Relaxed structures: Pm-3m Cu3Au(111) on C2/c CaAl4O7(100)

2 cells of Cu3Au(111) on 1 of CaAl4O7(100), with [10-1] along [001]; the film is strained by +3.3% and −2.9% in the plane and +0.0% along its normal. The learned potential PET-MAD placed the film on the substrate, for up to three pairs of terminations. DFT then relaxed up to 6 Å on each side of the interface, with the rest of the substrate held and the rest of the film rigid, and the same atoms of each slab alone.

The interface (24 Al, 12 Au, 6 Ca, 36 Cu and 42 O atoms), relaxed in r2SCAN+rVV10:
120
Lattice="5.441 0 0 0 8.8619 0 0 0 43.2" pbc="T T F"
O 3.194 8.642 6.543
Ca 4.058 6.538 6.957
O 4.976 2.255 7.428
O 3.003 4.479 7.363
Al 4.218 0.773 7.614
O 0.117 5.064 7.594
Al 1.886 8.493 7.804
Al 4.449 3.763 8.015
Al 1.705 5.212 8.22
O 2.229 6.866 8.232
O 0.091 8.486 8.262
O 2.783 0.875 8.7
O 4.25 3.864 9.855
O 1.527 4.707 9.907
Al 0.106 8.076 10.15
Al 2.832 0.796 10.437
O 4.891 6.548 10.653
Al 2.738 3.845 10.834
Al 5.406 4.893 10.761
O 1.686 8.389 10.837
O 4.463 0.391 10.87
O 2.262 2.237 11.153
Ca 0.402 1.705 12.288
O 0.402 4.14 12.288
O 3.123 4.722 12.288
Ca 3.123 7.157 12.288
O 1.822 0.466 13.7
O 4.116 2.263 13.748
O 1.395 6.599 13.748
O 4.542 8.396 13.7
Al 3.604 3.909 13.765
Al 0.884 4.953 13.765
Al 3.436 0.766 14.294
Al 0.715 8.095 14.294
O 2.036 3.926 14.657
O 4.756 4.936 14.657
O 3.329 0.505 16.062
O 0.608 8.357 16.062
Al 1.929 3.664 16.425
Al 4.649 5.197 16.425
Al 1.76 0.522 16.953
O 1.249 2.168 16.971
O 3.543 3.965 17.019
O 0.822 4.897 17.019
O 3.97 6.694 16.971
Al 4.481 8.34 16.953
O 4.962 0.291 18.431
Ca 4.962 2.726 18.431
Ca 2.242 6.136 18.431
O 2.242 8.571 18.431
O 3.173 2.178 19.686
O 3.723 4.896 19.827
Al 2.61 0.578 19.893
O 0.977 4.032 19.854
Al 5.367 8.389 19.951
O 0.507 6.755 20.102
Al 2.605 3.654 20.354
Al 5.288 5.197 20.529
O 1.058 0.618 20.843
O 3.781 8.475 20.779
O 2.663 3.588 22.11
O 5.319 4.758 22.325
Al 3.63 7.998 22.479
O 3.211 6.338 22.608
Al 0.892 0.686 22.662
Al 1.13 3.676 23.036
O 5.172 8.345 23.112
Al 3.61 4.75 23.2
O 2.319 8.789 23.25
O 0.511 2.156 23.474
Ca 1.143 6.694 23.53
O 2.004 4.669 24.184
Cu 0.528 2.086 25.664
Au 4.64 4.372 25.712
Cu 3.288 2.139 25.929
Au 1.974 8.745 25.926
Cu 4.688 8.73 25.928
Cu 1.92 4.286 26.066
Cu 3.42 6.586 26.099
Cu 0.439 6.59 26.256
Cu 1.953 1.547 27.982
Au 4.718 1.499 27.994
Cu 0.576 3.705 28.018
Cu 3.346 3.692 28.034
Cu 3.347 8.14 28.085
Cu 0.655 8.171 28.124
Cu 4.664 5.822 28.215
Au 1.978 5.895 28.163
Cu 0.603 0.874 30.203
Cu 3.34 0.872 30.171
Au 1.971 3.061 30.193
Cu 4.69 3.073 30.17
Cu 1.982 7.515 30.233
Au 4.698 7.514 30.226
Cu 0.613 5.28 30.271
Cu 3.329 5.278 30.284
Au 1.979 0.165 32.364
Cu 4.699 0.166 32.361
Cu 0.621 2.384 32.361
Cu 3.334 2.384 32.362
Cu 1.978 4.597 32.361
Au 4.699 4.596 32.364
Cu 0.613 6.815 32.362
Cu 3.342 6.815 32.361
Cu 1.977 1.724 34.492
Au 4.699 1.708 34.48
Cu 0.631 3.92 34.498
Cu 3.323 3.92 34.497
Au 1.978 6.139 34.48
Cu 4.698 6.155 34.492
Cu 0.602 8.35 34.497
Cu 3.352 8.351 34.498
Cu 0.68 1.012 36.574
Cu 3.273 1.012 36.575
Cu 4.698 3.286 36.569
Cu 0.553 5.443 36.575
Cu 3.4 5.443 36.574
Cu 1.977 7.716 36.569
Au 1.977 3.26 36.692
Au 4.697 7.691 36.692

The slab of C2/c CaAl4O7(100) alone (24 Al, 6 Ca and 42 O atoms), relaxed in r2SCAN+rVV10:
72
Lattice="5.441 0 0 0 8.8619 0 0 0 30.72" pbc="T T F"
O 3.194 8.642 6.545
Ca 4.058 6.538 6.959
O 4.976 2.255 7.43
O 3.003 4.479 7.365
Al 4.218 0.773 7.616
O 0.117 5.064 7.596
Al 1.886 8.493 7.807
Al 4.449 3.763 8.018
Al 1.705 5.212 8.222
O 2.229 6.866 8.234
O 0.091 8.486 8.264
O 2.783 0.875 8.702
O 4.25 3.864 9.857
O 1.527 4.707 9.909
Al 0.106 8.076 10.153
Al 2.832 0.796 10.439
O 4.891 6.548 10.655
Al 2.738 3.845 10.836
Al 5.406 4.893 10.763
O 1.686 8.389 10.839
O 4.463 0.391 10.873
O 2.262 2.237 11.155
Ca 0.402 1.705 12.29
O 0.402 4.14 12.29
O 3.123 4.722 12.29
Ca 3.123 7.157 12.29
O 1.822 0.466 13.702
O 4.542 8.396 13.702
O 4.116 2.263 13.75
Al 3.604 3.909 13.768
Al 0.884 4.953 13.768
O 1.395 6.599 13.75
Al 3.436 0.766 14.296
Al 0.715 8.095 14.296
O 2.036 3.926 14.659
O 4.756 4.936 14.659
O 3.329 0.505 16.064
O 0.608 8.357 16.064
Al 1.929 3.664 16.427
Al 4.649 5.197 16.427
Al 1.76 0.522 16.956
O 1.249 2.168 16.973
O 3.543 3.965 17.022
O 0.822 4.897 17.022
O 3.97 6.694 16.973
Al 4.481 8.34 16.956
O 4.962 0.291 18.433
Ca 4.962 2.726 18.433
Ca 2.242 6.136 18.433
O 2.242 8.571 18.433
O 3.11 2.193 19.578
Al 2.631 0.582 19.888
O 0.899 4.04 19.853
O 3.674 4.91 19.894
Al 5.402 8.403 19.959
O 0.472 6.746 20.057
Al 2.53 3.635 20.283
Al 5.259 5.222 20.568
O 3.844 8.587 20.819
O 1.119 0.565 20.871
O 2.569 3.56 22.02
O 5.255 4.803 22.451
O 3.125 6.437 22.503
Al 3.665 8.083 22.505
Al 0.921 0.666 22.709
Al 3.461 4.807 22.911
Al 1.136 3.663 23.11
O 5.254 8.224 23.134
O 0.393 2.174 23.3
O 2.37 8.824 23.364
Ca 1.323 6.777 23.809
O 2.161 4.661 24.177

The strained slab of Pm-3m Cu3Au(111) alone (12 Au and 36 Cu atoms), relaxed in r2SCAN+rVV10:
48
Lattice="5.441 0 0 0 8.8619 0 0 0 24" pbc="T T F"
Au 4.697 4.337 6.61
Au 1.976 8.768 6.61
Cu 0.683 2.155 6.706
Cu 3.269 2.155 6.706
Cu 1.976 4.32 6.716
Cu 0.548 6.586 6.706
Cu 3.404 6.586 6.706
Cu 4.697 8.752 6.715
Cu 1.976 1.474 8.802
Au 4.697 1.483 8.801
Cu 0.61 3.7 8.787
Cu 3.343 3.7 8.787
Au 1.976 5.914 8.8
Cu 4.697 5.904 8.802
Cu 0.622 8.131 8.787
Cu 3.331 8.131 8.787
Cu 0.62 0.845 10.933
Cu 3.332 0.845 10.933
Au 1.976 3.062 10.921
Cu 4.697 3.062 10.922
Cu 0.612 5.276 10.933
Cu 3.34 5.276 10.933
Cu 1.976 7.493 10.921
Au 4.697 7.493 10.921
Au 1.976 0.149 13.066
Cu 4.696 0.15 13.062
Cu 0.619 2.368 13.062
Cu 3.331 2.368 13.063
Cu 1.976 4.58 13.062
Au 4.697 4.58 13.066
Cu 0.611 6.799 13.063
Cu 3.34 6.799 13.062
Cu 1.975 1.707 15.194
Au 4.697 1.692 15.181
Cu 0.629 3.904 15.2
Cu 3.32 3.903 15.198
Au 1.976 6.122 15.181
Cu 4.696 6.138 15.194
Cu 0.6 8.334 15.198
Cu 3.35 8.335 15.2
Cu 0.677 0.996 17.275
Cu 3.271 0.995 17.276
Cu 4.695 3.269 17.271
Cu 0.55 5.426 17.276
Cu 3.398 5.427 17.275
Cu 1.975 7.7 17.271
Au 1.975 3.244 17.394
Au 4.695 7.675 17.394
